Relaxed surfaces of NNaTa4Ti9S25 (P3)

Miller indices refer to the conventional cell with roughly a = 12.3 Å, c = 7.0 Å. A slab's termination, or an adsorbate's site, needn't be the most stable one. Unless it was free, the lattice is the bulk crystal's, which may come from another functional.

A (0001) slab (2 N, 2 Na, 50 S, 8 Ta and 18 Ti atoms), relaxed in r2SCAN with the first 27 atoms held:
80
Lattice="12.2904 0 0 -6.1452 10.6438 0 0 0 26.59" pbc="T T F"
Na 6.145 3.548 12.346
S 1.929 0.566 14.244
S 10.836 1.388 14.244
S 5.671 8.69 14.244
S 7.573 2.165 14.301
S 4.234 3.003 14.301
S 0.935 3.794 14.285
S -2.398 4.641 14.292
S 6.629 5.476 14.301
S 3.325 6.246 14.292
S 0 7.096 14.291
S -3.327 7.937 14.285
S 2.392 9.556 14.285
S -0.927 10.4 14.292
Ti 7.13 0.216 15.745
Ti 3.718 1.131 15.733
Ti 0.426 1.715 15.746
Ti 9.451 2.654 15.733
Ti 2.767 4.361 15.745
Ta -0.513 5.096 15.71
Ti 8.538 6.067 15.745
Ti 5.266 6.858 15.733
Ta 1.989 7.651 15.71
Ta -1.475 8.54 15.71
Ti -4.873 9.418 15.746
Ti 4.447 10.155 15.746
Ta 6.145 3.548 15.775
S 1.921 0.566 7.53
S 10.84 1.38 7.53
S 7.575 2.161 7.544
S 4.229 3.003 7.544
S 6.631 5.48 7.544
S 5.675 8.698 7.53
S 0.931 3.793 7.576
S -2.387 4.644 7.573
S 3.317 6.254 7.573
S 0 7.096 7.598
S -3.326 7.941 7.576
S 2.395 9.554 7.576
S -0.93 10.389 7.573
Ta 6.145 3.548 8.929
Ti 7.13 0.231 9.02
Ti 3.723 1.146 8.998
Ti 0.427 1.713 9.038
Ti 9.437 2.651 8.998
Ti 2.78 4.353 9.02
Ta -0.514 5.087 9.005
Ti 8.525 6.06 9.02
Ti 5.276 6.847 8.998
Ta 1.997 7.655 9.005
Ta -1.483 8.546 9.005
Ti -4.875 9.417 9.038
Ti 4.448 10.157 9.038
N 0 0 9.764
S 9.027 0.803 10.43
S 5.665 1.622 10.419
S 2.327 2.424 10.43
S 8.054 4.095 10.419
S 4.717 4.927 10.419
S 7.082 7.417 10.43
S -0.936 3.217 10.457
S 1.415 5.726 10.47
S -1.893 6.555 10.47
S 3.827 8.225 10.457
S 0.479 9.006 10.47
S -2.891 9.846 10.457
N 0 0 16.475
S 9.032 0.795 17.155
S 5.663 1.605 17.203
S 2.317 2.425 17.155
S -0.925 3.222 17.173
S 8.069 4.101 17.203
S 4.704 4.938 17.203
S 1.407 5.735 17.187
S -1.882 6.558 17.187
S 7.086 7.425 17.155
S 3.818 8.232 17.173
S 0.475 8.995 17.187
S -2.893 9.834 17.173
Na 6.145 3.548 19.117

A (0001) slab (2 N, 2 Na, 50 S, 8 Ta and 18 Ti atoms), relaxed in r2SCAN with the first 27 atoms held:
80
Lattice="12.2904 0 0 -6.1452 10.6438 0 0 0 26.5341" pbc="T T F"
Ti 7.13 0.216 10.849
Ti 3.718 1.131 10.837
Ti 0.426 1.715 10.85
Ti 9.451 2.654 10.837
Ti 2.767 4.361 10.849
Ta -0.513 5.096 10.814
Ti 8.538 6.067 10.849
Ti 5.266 6.858 10.837
Ta 1.989 7.651 10.814
Ta -1.475 8.54 10.814
Ti -4.873 9.418 10.85
Ti 4.447 10.155 10.85
Ta 6.145 3.548 10.879
N 0 0 11.573
S 9.033 0.797 12.253
S 5.661 1.603 12.286
S 2.319 2.423 12.253
S -0.924 3.222 12.275
S 8.071 4.101 12.286
S 4.703 4.939 12.286
S 1.407 5.733 12.29
S -1.883 6.559 12.29
S 7.084 7.425 12.253
S 3.817 8.232 12.275
S 0.476 8.996 12.29
S -2.892 9.833 12.275
Na 6.145 3.548 14.244
Na 6.145 3.548 7.467
S 1.928 0.566 9.344
S 10.837 1.387 9.344
S 5.671 8.691 9.344
S 7.569 2.167 9.387
S 4.237 3.006 9.387
S 0.935 3.792 9.389
S -2.398 4.641 9.393
S 6.629 5.471 9.387
S 3.325 6.246 9.393
S 0 7.096 9.394
S -3.329 7.938 9.389
S 2.394 9.558 9.389
S -0.927 10.4 9.393
S 1.943 0.571 16.072
S 10.824 1.397 16.072
S 0.948 3.797 16.113
S -2.406 4.639 16.123
S 3.331 6.24 16.123
S 0 7.096 16.107
S -3.331 7.924 16.113
S 5.669 8.676 16.072
S 2.382 9.566 16.113
S -0.925 10.408 16.123
S 7.552 2.185 16.192
S 4.261 3.011 16.192
S 6.622 5.448 16.192
Ta -0.518 5.095 17.525
Ta 1.991 7.648 17.525
Ta -1.474 8.544 17.525
Ti 7.132 0.226 17.593
Ti 3.726 1.132 17.583
Ti 0.428 1.714 17.56
Ti 9.447 2.661 17.583
Ti 2.775 4.354 17.593
Ti 8.528 6.063 17.593
Ti 5.262 6.851 17.583
Ti -4.875 9.416 17.56
Ti 4.446 10.158 17.56
Ta 6.145 3.548 17.765
N 0 0 18.282
S 9.043 0.786 18.983
S 2.304 2.42 18.983
S -0.916 3.227 18.992
S 1.404 5.744 19.006
S -1.873 6.556 19.006
S 7.088 7.438 18.983
S 3.809 8.237 18.992
S 0.469 8.988 19.006
S -2.893 9.824 18.992
S 5.658 1.59 19.062
S 8.084 4.105 19.062
S 4.693 4.949 19.062
